Relaxed structures: P-6c2 BaTiSi3O9(0001) on I-42d CdSnP2(101)

4 cells of BaTiSi3O9(0001) on 4 of CdSnP2(101), with [10-10] along [010]; the film is strained by +2.9% and −2.1% in the plane and −0.2% along its normal. The learned potential PET-MAD placed the film on the substrate, for up to three pairs of terminations. DFT then relaxed up to 6 Å on each side of the interface, with the rest of the substrate held and the rest of the film rigid, and the same atoms of each slab alone.

The interface (Ba16Cd40O144P80Si48Sn40Ti16), relaxed in r2SCAN+rVV10:
384
Lattice="11.823 0 0 0 12.987 0 0 0 60.48" pbc="T T F"
P 1.097 8.113 6.692
P 7.008 8.113 6.692
Cd 2.901 6.565 7.148
Cd 8.813 6.565 7.148
Cd 2.492 9.853 7.935
Cd 8.403 9.853 7.935
P 1.277 12.086 8.123
P 7.188 12.086 8.123
P 4.625 5.204 8.228
P 10.537 5.204 8.228
Sn 0.013 7.31 8.815
Sn 5.924 7.31 8.815
P 1.445 2.951 9.237
P 7.356 2.951 9.237
Sn 2.622 0.808 9.31
Sn 8.534 0.808 9.31
P 4.441 9.287 9.486
P 10.353 9.287 9.486
Sn 2.991 4.752 10.132
Sn 8.902 4.752 10.132
Sn 5.848 11.264 10.113
Sn 11.76 11.264 10.113
P 4.498 0.296 10.819
P 10.409 0.296 10.819
P 1.492 6.703 10.781
P 7.403 6.703 10.781
Cd 0.086 2.338 11.393
Cd 5.998 2.338 11.393
Cd 2.928 8.699 11.485
Cd 8.84 8.699 11.485
P 4.399 4.187 12.131
P 10.31 4.187 12.131
P 1.413 10.689 12.095
P 7.325 10.689 12.095
Cd 0 6.143 12.772
Cd 5.912 6.143 12.772
Cd 2.956 12.637 12.772
Cd 8.867 12.637 12.772
P 1.478 1.631 13.471
P 7.389 1.631 13.471
P 4.434 8.124 13.471
P 10.345 8.124 13.471
Sn 2.956 3.569 14.088
Sn 8.867 3.569 14.088
Sn 0 10.063 14.088
Sn 5.912 10.063 14.088
P 1.524 5.529 14.746
P 7.436 5.529 14.746
P 4.48 12.022 14.746
P 10.392 12.022 14.746
Sn 0 0.995 15.404
Sn 5.912 0.995 15.404
Sn 2.956 7.489 15.404
Sn 8.867 7.489 15.404
P 4.434 2.934 16.02
P 10.345 2.934 16.02
P 1.478 9.427 16.02
P 7.389 9.427 16.02
Cd 0 4.915 16.72
Cd 5.912 4.915 16.72
Cd 2.956 11.408 16.72
Cd 8.867 11.408 16.72
P 1.431 0.381 17.378
P 7.343 0.381 17.378
P 4.387 6.874 17.378
P 10.299 6.874 17.378
Cd 2.956 2.341 18.035
Cd 8.867 2.341 18.035
Cd 0 8.834 18.035
Cd 5.912 8.834 18.035
P 1.478 4.321 18.735
P 7.389 4.321 18.735
P 4.434 10.815 18.735
P 10.345 10.815 18.735
Sn 2.956 6.26 19.351
Sn 8.867 6.26 19.351
Sn 0 12.753 19.351
Sn 5.912 12.753 19.351
P 4.48 1.726 20.009
P 10.392 1.726 20.009
P 1.524 8.22 20.009
P 7.436 8.22 20.009
Sn 0 3.686 20.667
Sn 5.912 3.686 20.667
Sn 2.956 10.179 20.667
Sn 8.867 10.179 20.667
P 4.434 5.625 21.284
P 10.345 5.625 21.284
P 1.478 12.118 21.284
P 7.389 12.118 21.284
Cd 2.956 1.112 21.983
Cd 8.867 1.112 21.983
Cd 0 7.605 21.983
Cd 5.912 7.605 21.983
P 1.431 3.072 22.641
P 7.343 3.072 22.641
P 4.387 9.565 22.641
P 10.299 9.565 22.641
Cd 2.956 5.031 23.299
Cd 8.867 5.031 23.299
Cd 0 11.525 23.299
Cd 5.912 11.525 23.299
P 4.434 0.519 23.998
P 10.345 0.519 23.998
P 1.478 7.012 23.998
P 7.389 7.012 23.998
Sn 0 2.457 24.615
Sn 5.912 2.457 24.615
Sn 2.956 8.951 24.615
Sn 8.867 8.951 24.615
P 4.48 4.417 25.273
P 10.392 4.417 25.273
P 1.524 10.911 25.273
P 7.436 10.911 25.273
Sn 0 6.377 25.931
Sn 5.912 6.377 25.931
Sn 2.956 12.87 25.931
Sn 8.867 12.87 25.931
P 1.478 1.822 26.547
P 7.389 1.822 26.547
P 4.434 8.315 26.547
P 10.345 8.315 26.547
Cd 2.956 3.803 27.247
Cd 8.867 3.803 27.247
Cd 0 10.296 27.247
Cd 5.912 10.296 27.247
P 7.367 5.802 27.826
P 1.427 5.758 27.912
P 4.343 12.226 27.946
P 10.335 12.278 27.891
Cd 5.843 1.231 28.485
Cd 0.079 1.221 28.633
Cd 2.994 7.656 28.605
Cd 8.974 7.636 28.663
P 1.54 9.697 29.245
P 7.466 9.7 29.218
P 4.418 3.188 29.28
P 10.4 3.191 29.26
Sn 5.864 5.222 29.728
Sn 0.043 5.159 29.945
Sn 8.915 11.703 29.882
Sn 2.895 11.696 29.965
P 7.426 0.667 30.413
P 1.484 0.629 30.734
Sn 5.593 9.125 30.709
Sn 11.453 9.184 30.728
P 4.362 7.009 30.751
P 10.326 7.007 30.817
Sn 8.726 2.75 31.098
Sn 2.952 2.636 31.294
P 7.741 5.067 31.349
P 1.639 4.671 31.85
P 10.174 10.945 31.884
P 4.283 10.86 31.961
Cd 5.79 12.874 32.126
Cd 11.652 0.078 32.7
Cd 6.186 3.934 32.833
P 4.745 1.992 33.162
Cd 11.694 3.502 33.228
P 9.71 1.897 33.262
O 1.191 1.554 33.995
O 11.127 5.496 33.958
O 7.583 4.143 34.428
O 11.704 11.773 34.483
O 2.522 6.392 34.681
O 6.598 10.322 34.678
O 2.013 9.44 34.81
O 4.293 8.31 34.889
O 7.498 0.054 34.971
Si 8.64 1.3 35.195
O 4.115 4.246 35.156
Si 4.518 2.642 35.3
O 7.653 6.737 35.333
Si 2.707 7.922 35.283
Si 1.67 2.032 35.411
O 1.549 3.727 35.358
Si 10.794 5.906 35.405
Si 5.288 9.547 35.386
O 9.218 11.116 35.385
Si 2.658 4.936 35.49
O 10.266 7.527 35.507
Si 2.583 10.77 35.484
Si 7.622 11.456 35.454
Si 7.918 5.055 35.625
O 4.2 10.793 35.584
Si 10.605 12.059 35.573
O 9.982 0.577 35.788
Si 8.734 7.778 35.808
O 3.239 1.778 35.873
O 9.506 5.104 36.109
O 2.104 11.887 36.445
O 8.27 2.296 36.454
O 5.62 2.371 36.463
O 0.091 5.786 36.564
O 0.855 1.419 36.701
O 2.065 7.882 36.757
O 5.796 8.894 36.761
O 8.48 8.932 36.793
O 7.024 4.802 36.952
O 7.025 11.36 36.96
O 11.282 11.815 37.047
O 2.765 5.32 37.051
Ba 4.869 0.027 37.694
Ti 7.008 3.043 37.748
Ba 10.82 3.123 37.707
Ti 0.914 12.837 37.82
Ti 1.317 6.276 37.874
Ba 5.09 6.336 37.886
Ba 10.985 9.505 38.004
Ti 7.002 9.713 37.985
O 2.503 0.541 38.906
O 7.001 1.477 38.916
O 8.463 3.741 38.94
O 5.596 3.83 38.92
O 11.508 0.712 38.963
O 1.047 4.729 38.962
O 2.65 6.931 39.034
O 11.578 7.119 38.96
O 6.995 8.036 38.972
O 8.543 10.239 38.966
O 5.606 10.467 38.975
O 1.094 11.246 38.956
Si 10.702 0.293 40.285
Si 7.735 0.986 40.287
O 9.361 1.27 40.285
Si 2.689 1.386 40.286
O 4.231 1.99 40.284
O 1.626 2.611 40.285
Si 4.79 3.54 40.285
Si 1.824 4.233 40.287
O 3.449 4.516 40.285
Si 8.601 4.633 40.286
O 10.143 5.236 40.284
O 7.537 5.858 40.285
Si 10.702 6.786 40.285
Si 7.735 7.48 40.287
O 9.361 7.763 40.285
Si 2.689 7.88 40.286
O 4.231 8.483 40.284
O 1.626 9.105 40.285
Si 4.79 10.033 40.285
Si 1.824 10.726 40.287
O 3.449 11.01 40.285
Si 8.601 11.127 40.286
O 10.143 11.73 40.284
O 7.537 12.352 40.285
O 2.56 0.529 41.634
O 11.529 0.65 41.622
O 6.987 1.482 41.625
O 8.472 3.775 41.634
O 5.617 3.897 41.622
O 1.076 4.729 41.625
O 2.56 7.022 41.634
O 11.529 7.143 41.622
O 6.987 7.976 41.625
O 8.472 10.269 41.634
O 5.617 10.39 41.622
O 1.076 11.223 41.625
Ti 7.026 3.065 42.727
Ba 10.927 3.065 42.726
Ti 1.114 6.312 42.727
Ba 5.015 6.312 42.726
Ti 7.026 9.559 42.727
Ba 10.927 9.559 42.726
Ti 1.114 12.806 42.727
Ba 5.015 12.805 42.726
O 1.073 1.403 43.829
O 5.625 2.234 43.835
O 8.47 2.351 43.818
O 6.985 4.65 43.829
O 11.537 5.481 43.835
O 2.558 5.598 43.818
O 1.073 7.897 43.829
O 5.625 8.728 43.835
O 8.47 8.845 43.818
O 6.985 11.143 43.829
O 11.537 11.975 43.835
O 2.558 12.091 43.818
O 7.524 0.274 45.169
O 10.138 0.889 45.166
Si 8.595 1.494 45.167
O 3.448 1.623 45.166
Si 1.82 1.901 45.167
Si 4.793 2.591 45.168
O 1.612 3.521 45.169
O 4.227 4.136 45.166
Si 2.683 4.741 45.167
O 9.359 4.87 45.166
Si 7.731 5.148 45.167
Si 10.704 5.837 45.168
O 7.524 6.768 45.169
O 10.138 7.383 45.166
Si 8.595 7.988 45.167
O 3.448 8.117 45.166
Si 1.82 8.395 45.167
Si 4.793 9.084 45.168
O 1.612 10.014 45.169
O 4.227 10.63 45.166
Si 2.683 11.235 45.167
O 9.359 11.363 45.166
Si 7.731 11.642 45.167
Si 10.704 12.331 45.168
O 1.073 1.402 46.504
O 5.622 2.234 46.502
O 8.47 2.351 46.516
O 6.985 4.648 46.504
O 11.534 5.481 46.502
O 2.559 5.598 46.516
O 1.073 7.895 46.504
O 5.622 8.728 46.502
O 8.47 8.844 46.516
O 6.985 11.142 46.504
O 11.534 11.974 46.502
O 2.559 12.091 46.516
Ti 7.027 3.065 47.608
Ba 10.928 3.068 47.612
Ti 1.115 6.312 47.608
Ba 5.016 6.314 47.612
Ti 7.027 9.559 47.608
Ba 10.928 9.561 47.612
Ti 1.115 12.806 47.608
Ba 5.016 12.808 47.612
O 2.617 0.504 48.734
O 11.611 0.691 48.722
O 6.863 1.495 48.709
O 8.478 3.695 48.665
O 2.617 6.998 48.734
O 11.611 7.184 48.722
O 6.863 7.988 48.709
O 8.478 10.188 48.665
O 5.625 3.91 48.766
O 1.074 4.784 48.79
O 5.625 10.404 48.766
O 1.074 11.278 48.79
O 9.326 1.276 49.768
O 7.534 5.82 49.839
O 9.326 7.769 49.768
O 7.534 12.313 49.839
Si 10.618 0.294 49.913
Si 7.729 0.936 49.932
O 10.13 5.236 49.869
Si 10.618 6.787 49.913
Si 7.729 7.429 49.932
O 10.13 11.73 49.869
Si 2.745 1.416 50.038
O 1.648 2.598 49.966
Si 8.59 4.596 49.989
Si 2.745 7.91 50.038
O 1.648 9.092 49.966
Si 8.59 11.089 49.989
O 4.277 2.011 50.136
Si 4.848 3.583 50.145
Si 1.84 4.206 50.083
O 3.455 4.513 50.127
O 4.277 8.505 50.136
Si 4.848 10.076 50.145
Si 1.84 10.699 50.083
O 3.455 11.007 50.127
O 11.25 0.656 51.371
O 7.175 1.311 51.386
O 8.49 3.825 51.364
O 11.25 7.149 51.371
O 7.175 7.804 51.386
O 8.49 10.319 51.364
O 2.549 0.645 51.459
O 5.66 3.959 51.478
O 1.108 4.611 51.484
O 2.549 7.138 51.459
O 5.66 10.452 51.478
O 1.108 11.104 51.484
Ti 0.961 6.363 52.136
Ti 0.961 12.856 52.136
Ba 5.052 0.005 52.305
Ba 5.052 6.499 52.305
Ti 6.97 2.781 52.604
Ti 6.97 9.275 52.604
Ba 10.424 2.939 52.71
Ba 10.424 9.433 52.71
O 5.684 1.988 53.47
O 5.684 8.481 53.47
O 8.307 2.837 53.756
O 0.779 6.463 53.77
O 8.307 9.331 53.756
O 0.779 12.957 53.77
